Relaxed structures from a DFT study of H2 adsorbed on Mo(110) precovered with 2.3 (Cp) per nm²

They can include metastable forms and reference structures, such as a clean host or a free molecule. Learned potentials proposed many of the starting structures, and made any amorphous part.

A slab (C20H22Mo100), relaxed in rev-vdW-DF2 with the first 50 atoms held:
142
Lattice="13.6343 0 0 -4.5448 12.8545 0 0 0 25" pbc="T T F"
Mo 0 0 6
Mo 2.727 0 6
Mo 5.454 0 6
Mo 8.181 0 6
Mo 10.907 0 6
Mo -0.909 2.571 6
Mo 1.818 2.571 6
Mo 4.545 2.571 6
Mo 7.272 2.571 6
Mo 9.998 2.571 6
Mo -1.818 5.142 6
Mo 0.909 5.142 6
Mo 3.636 5.142 6
Mo 6.363 5.142 6
Mo 9.089 5.142 6
Mo -2.727 7.713 6
Mo 0 7.713 6
Mo 2.727 7.713 6
Mo 5.454 7.713 6
Mo 8.181 7.713 6
Mo -3.636 10.284 6
Mo -0.909 10.284 6
Mo 1.818 10.284 6
Mo 4.545 10.284 6
Mo 7.272 10.284 6
Mo 0.909 1.286 8.226
Mo 3.636 1.286 8.226
Mo 6.363 1.286 8.226
Mo 9.089 1.286 8.226
Mo 11.816 1.286 8.226
Mo 0 3.856 8.226
Mo 2.727 3.856 8.226
Mo 5.454 3.856 8.226
Mo 8.181 3.856 8.226
Mo 10.907 3.856 8.226
Mo -0.909 6.427 8.226
Mo 1.818 6.427 8.226
Mo 4.545 6.427 8.226
Mo 7.272 6.427 8.226
Mo 9.999 6.427 8.226
Mo -1.818 8.998 8.226
Mo 0.909 8.998 8.226
Mo 3.636 8.998 8.226
Mo 6.363 8.998 8.226
Mo 9.089 8.998 8.226
Mo -2.727 11.569 8.226
Mo 0 11.569 8.226
Mo 2.727 11.569 8.226
Mo 5.454 11.569 8.226
Mo 8.181 11.569 8.226
Mo 2.746 0.012 10.445
Mo 10.912 0.006 10.428
Mo 4.532 2.599 10.439
Mo 7.263 2.561 10.444
Mo 0.896 5.123 10.439
Mo 9.095 5.163 10.445
Mo -2.695 7.71 10.439
Mo 2.72 7.703 10.411
Mo 4.532 10.265 10.447
Mo 9.992 10.272 10.444
Mo 5.47 0.005 10.465
Mo 1.81 2.572 10.46
Mo 9.979 2.58 10.476
Mo 12.714 2.555 10.454
Mo -1.815 5.135 10.46
Mo 6.385 5.127 10.455
Mo 3.627 5.16 10.461
Mo 0.02 7.71 10.46
Mo 5.47 7.696 10.463
Mo 8.18 7.73 10.465
Mo -0.93 10.3 10.454
Mo 1.797 10.293 10.463
Mo 7.251 10.297 10.476
Mo -4.53 12.839 10.475
Mo 3.655 12.839 10.476
Mo 9.09 1.273 12.543
Mo 5.419 3.852 12.544
Mo 4.602 6.411 12.535
Mo -1.809 8.964 12.543
Mo 0.875 9.046 12.535
Mo 9.083 9.008 12.55
Mo 8.169 11.565 12.543
Mo 3.611 1.274 12.618
Mo 6.375 1.283 12.551
Mo 11.815 1.283 12.552
Mo 0.015 3.877 12.633
Mo 9.996 6.401 12.616
Mo 3.657 9.028 12.58
Mo 0.946 1.252 12.68
Mo 8.148 3.827 12.706
Mo 2.687 3.888 12.672
Mo 10.864 3.881 12.681
Mo -0.866 6.401 12.67
Mo 7.314 6.432 12.711
Mo 1.852 6.475 12.665
Mo 6.323 8.983 12.715
Mo -2.743 11.527 12.704
Mo 2.727 11.527 12.715
Mo -0.009 11.611 12.711
Mo 5.476 11.6 12.718
C 3.755 0.106 14.641
C 1.166 4.197 14.637
C -0.067 5.068 14.637
C 10.083 5.286 14.649
C 8.848 6.151 14.64
C 4.73 9.237 14.635
C 3.497 10.108 14.635
C 2.527 0.981 14.652
C 2.325 5.123 14.722
C 7.693 5.224 14.747
C 0.418 6.47 14.722
C -1.277 11.562 14.746
C 1.365 0.063 14.751
C 9.608 3.883 14.751
C 5.888 10.156 14.76
C 3.978 11.507 14.76
C 8.175 3.873 14.942
C 1.851 6.475 14.905
C -2.71 11.564 14.94
C 5.412 11.509 14.953
H 3.296 4.817 15.125
H -0.195 7.284 15.122
H 0.396 0.375 15.153
H 10.227 3.078 15.16
H 6.726 5.532 15.156
H 8.86 7.062 15.246
H 4.713 8.322 15.237
H 2.641 9.786 15.238
H 6.848 9.84 15.183
H -0.663 10.753 15.155
H 3.36 12.306 15.183
H 4.609 0.422 15.25
H 2.553 1.872 15.286
H 1.147 3.316 15.286
H -0.891 4.756 15.286
H 10.915 5.611 15.279
H 7.616 3.077 15.43
H 2.415 7.274 15.385
H -3.274 10.769 15.424
H 5.97 12.298 15.454
H 11.126 4.604 17.584
H 11.49 3.979 17.786
